Relaxed structures from a DFT study of acetone adsorbed on bare W(110)

They can include metastable forms and reference structures, such as a clean host or a free molecule. Learned potentials proposed many of the starting structures, and made any amorphous part.

A slab (C3H6OW64), relaxed in r2SCAN+rVV10 with the first 32 atoms held:
74
Lattice="10.9511 0 0 -3.6504 10.3248 0 0 0 28" pbc="T T F"
W 0.913 1.291 5
W 3.65 1.291 5
W 6.388 1.291 5
W 9.126 1.291 5
W 0 3.872 5
W 2.738 3.872 5
W 5.476 3.872 5
W 8.213 3.872 5
W -0.913 6.453 5
W 1.825 6.453 5
W 4.563 6.453 5
W 7.301 6.453 5
W -1.825 9.034 5
W 0.913 9.034 5
W 3.65 9.034 5
W 6.388 9.034 5
W 0 0 7.235
W 2.738 0 7.235
W 5.476 0 7.235
W 8.213 0 7.235
W -0.913 2.581 7.235
W 1.825 2.581 7.235
W 4.563 2.581 7.235
W 7.301 2.581 7.235
W -1.825 5.162 7.235
W 0.913 5.162 7.235
W 3.65 5.162 7.235
W 6.388 5.162 7.235
W -2.738 7.744 7.235
W 0 7.744 7.235
W 2.738 7.744 7.235
W 5.476 7.744 7.235
W 0.922 1.285 9.487
W 3.658 1.305 9.455
W 6.388 1.29 9.476
W 9.13 1.288 9.475
W 0.001 3.875 9.47
W 2.734 3.874 9.479
W 5.476 3.874 9.482
W 8.213 3.873 9.48
W 7.287 6.448 9.463
W -0.916 6.459 9.488
W 1.824 6.455 9.47
W 4.561 6.455 9.479
W -1.832 9.028 9.488
W 0.895 9.04 9.492
W 3.647 9.034 9.472
W 6.389 9.032 9.485
W 5.475 0.007 11.631
W -0.909 2.595 11.644
W 1.823 2.589 11.632
W 4.556 2.583 11.627
W 7.291 2.586 11.64
W 9.125 5.144 11.625
W 0.899 5.175 11.643
W 3.648 5.17 11.643
W 6.387 5.171 11.639
W 2.725 7.749 11.638
W 5.488 7.74 11.638
W 4.548 10.321 11.641
W 10.876 0.049 11.66
W 0.051 7.706 11.671
W 8.188 7.748 11.679
W 2.741 0.04 11.753
O -1.339 8.479 13.073
C -1.282 9.786 13.815
H -3.499 9.97 13.807
H 0.77 9.388 14.377
C -2.608 10.032 14.476
C -0.163 9.732 14.826
H 1.034 0.702 14.922
H 3.656 0.411 15.22
H -2.818 9.282 15.25
H -0.42 9.066 15.661

A slab (C3H6OW64), relaxed in r2SCAN+rVV10 with the first 32 atoms held:
74
Lattice="10.9511 0 0 -3.6504 10.3248 0 0 0 28" pbc="T T F"
W 0.913 1.291 5
W 3.65 1.291 5
W 6.388 1.291 5
W 9.126 1.291 5
W 0 3.872 5
W 2.738 3.872 5
W 5.476 3.872 5
W 8.213 3.872 5
W -0.913 6.453 5
W 1.825 6.453 5
W 4.563 6.453 5
W 7.301 6.453 5
W -1.825 9.034 5
W 0.913 9.034 5
W 3.65 9.034 5
W 6.388 9.034 5
W 0 0 7.235
W 2.738 0 7.235
W 5.476 0 7.235
W 8.213 0 7.235
W -0.913 2.581 7.235
W 1.825 2.581 7.235
W 4.563 2.581 7.235
W 7.301 2.581 7.235
W -1.825 5.162 7.235
W 0.913 5.162 7.235
W 3.65 5.162 7.235
W 6.388 5.162 7.235
W -2.738 7.744 7.235
W 0 7.744 7.235
W 2.738 7.744 7.235
W 5.476 7.744 7.235
W 0.916 1.29 9.468
W 3.651 1.292 9.477
W 6.387 1.289 9.482
W 9.127 1.289 9.478
W -0.002 3.879 9.488
W 2.733 3.878 9.48
W 5.474 3.873 9.477
W 8.205 3.872 9.477
W -0.911 6.446 9.488
W 7.306 6.447 9.479
W 1.834 6.453 9.476
W 4.565 6.452 9.477
W -1.829 9.035 9.468
W 0.912 9.035 9.478
W 3.652 9.036 9.481
W 6.388 9.033 9.477
W 2.732 0.01 11.642
W 5.482 0.004 11.648
W 10.029 2.533 11.608
W 1.815 2.566 11.641
W 4.561 2.585 11.643
W 7.294 2.579 11.641
W 3.632 5.16 11.643
W 6.406 5.165 11.643
W 2.744 7.746 11.641
W 5.477 7.74 11.643
W -2.728 7.759 11.641
W 0.01 7.792 11.608
W -3.645 10.315 11.642
W 4.557 10.321 11.648
W 0.934 5.13 11.698
W 9.104 5.195 11.698
O -0.457 5.163 13.383
C -0.456 5.162 14.654
H 1.449 6.013 14.949
H 1.416 4.27 15.022
H 8.595 4.302 14.958
H 8.619 6.045 15.018
C -1.767 5.153 15.326
C 0.856 5.167 15.324
H -1.681 5.118 16.408
H 0.772 5.211 16.406

A slab (C3H6OW64), relaxed in rev-vdW-DF2 with the first 32 atoms held:
74
Lattice="10.9873 0 0 -3.6624 10.3589 0 0 0 28.0924" pbc="T T F"
W 0.916 1.295 5.016
W 3.662 1.295 5.016
W 6.409 1.295 5.016
W 9.156 1.295 5.016
W 0 3.885 5.016
W 2.747 3.885 5.016
W 5.494 3.885 5.016
W 8.24 3.885 5.016
W -0.916 6.474 5.016
W 1.831 6.474 5.016
W 4.578 6.474 5.016
W 7.325 6.474 5.016
W -1.831 9.064 5.016
W 0.916 9.064 5.016
W 3.662 9.064 5.016
W 6.409 9.064 5.016
W 0 0 7.259
W 2.747 0 7.259
W 5.494 0 7.259
W 8.24 0 7.259
W -0.916 2.59 7.259
W 1.831 2.59 7.259
W 4.578 2.59 7.259
W 7.325 2.59 7.259
W -1.831 5.179 7.259
W 0.916 5.179 7.259
W 3.662 5.179 7.259
W 6.409 5.179 7.259
W -2.747 7.77 7.259
W 0 7.77 7.259
W 2.747 7.77 7.259
W 5.494 7.77 7.259
W 0.917 1.295 9.508
W 3.664 1.28 9.491
W 6.406 1.295 9.512
W 9.153 1.298 9.502
W 0.003 3.886 9.498
W 2.754 3.882 9.516
W 5.491 3.877 9.516
W 8.232 3.892 9.513
W -0.912 6.471 9.505
W 1.833 6.474 9.497
W 4.59 6.46 9.519
W 7.336 6.485 9.482
W -1.829 9.065 9.511
W 0.918 9.063 9.506
W 3.663 9.061 9.5
W 6.409 9.063 9.504
W 2.755 0.001 11.672
W 5.487 0.009 11.674
W 7.393 2.538 11.685
W -0.904 2.595 11.676
W 1.814 2.579 11.658
W 4.598 2.566 11.713
W -1.825 5.181 11.665
W 0.929 5.171 11.675
W 3.603 5.217 11.699
W -2.741 7.765 11.661
W 0.009 7.769 11.674
W 2.756 7.761 11.67
W 5.502 7.773 11.664
W 4.58 10.344 11.674
W -3.656 10.352 11.674
W 6.451 5.194 11.78
O 4.773 4.159 13.122
H 6.934 2.672 13.88
C 5.981 4.682 13.858
H 4.901 6.5 14.371
C 6.672 3.534 14.549
C 5.538 5.739 14.846
H 7.61 3.883 15.001
H 6.427 6.249 15.248
H 6.03 3.088 15.333
H 4.981 5.287 15.688

A slab (C3H6OW64), relaxed in vdW-DF2 with the first 32 atoms held:
74
Lattice="11.2424 0 0 -3.7475 10.5994 0 0 0 28.7448" pbc="T T F"
W 0.937 1.325 5.133
W 3.747 1.325 5.133
W 6.558 1.325 5.133
W 9.369 1.325 5.133
W 0 3.975 5.133
W 2.811 3.975 5.133
W 5.622 3.975 5.133
W 8.431 3.975 5.133
W -0.937 6.625 5.133
W 1.873 6.625 5.133
W 4.684 6.625 5.133
W 7.495 6.625 5.133
W -1.874 9.274 5.133
W 0.937 9.274 5.133
W 3.747 9.274 5.133
W 6.558 9.274 5.133
W 0 0 7.428
W 2.811 0 7.428
W 5.622 0 7.428
W 8.431 0 7.428
W -0.937 2.65 7.428
W 1.873 2.65 7.428
W 4.684 2.65 7.428
W 7.495 2.65 7.428
W -1.874 5.299 7.428
W 0.937 5.299 7.428
W 3.747 5.299 7.428
W 6.558 5.299 7.428
W -2.811 7.95 7.428
W 0 7.95 7.428
W 2.811 7.95 7.428
W 5.622 7.95 7.428
W 0.939 1.325 9.732
W 3.753 1.312 9.719
W 6.554 1.324 9.733
W 9.368 1.326 9.722
W 0.002 3.977 9.721
W 2.817 3.973 9.743
W 8.42 3.985 9.736
W -0.933 6.622 9.727
W 1.875 6.625 9.717
W 4.701 6.606 9.748
W 7.508 6.633 9.706
W -1.871 9.277 9.734
W 0.939 9.273 9.73
W 3.748 9.271 9.723
W 6.558 9.273 9.728
W 5.62 3.97 9.752
W 2.818 -0.001 11.948
W 5.61 0.014 11.948
W 1.849 2.631 11.93
W 7.568 2.589 11.939
W -0.927 2.656 11.949
W 0.948 5.289 11.948
W 9.363 5.305 11.939
W -2.803 7.947 11.937
W 0.009 7.946 11.947
W 2.819 7.94 11.941
W 5.636 7.955 11.933
W -3.74 10.59 11.95
W 4.685 10.583 11.947
W 4.711 2.616 12.001
W 3.663 5.344 11.975
W 6.617 5.329 12.104
O 4.82 4.256 13.437
C 6.035 4.856 14.217
H 7.062 2.899 14.362
H 4.888 6.662 14.689
C 6.713 3.731 14.992
C 5.502 5.91 15.186
H 7.591 4.131 15.504
H 6.352 6.422 15.646
H 6.031 3.298 15.737
H 4.908 5.445 15.983
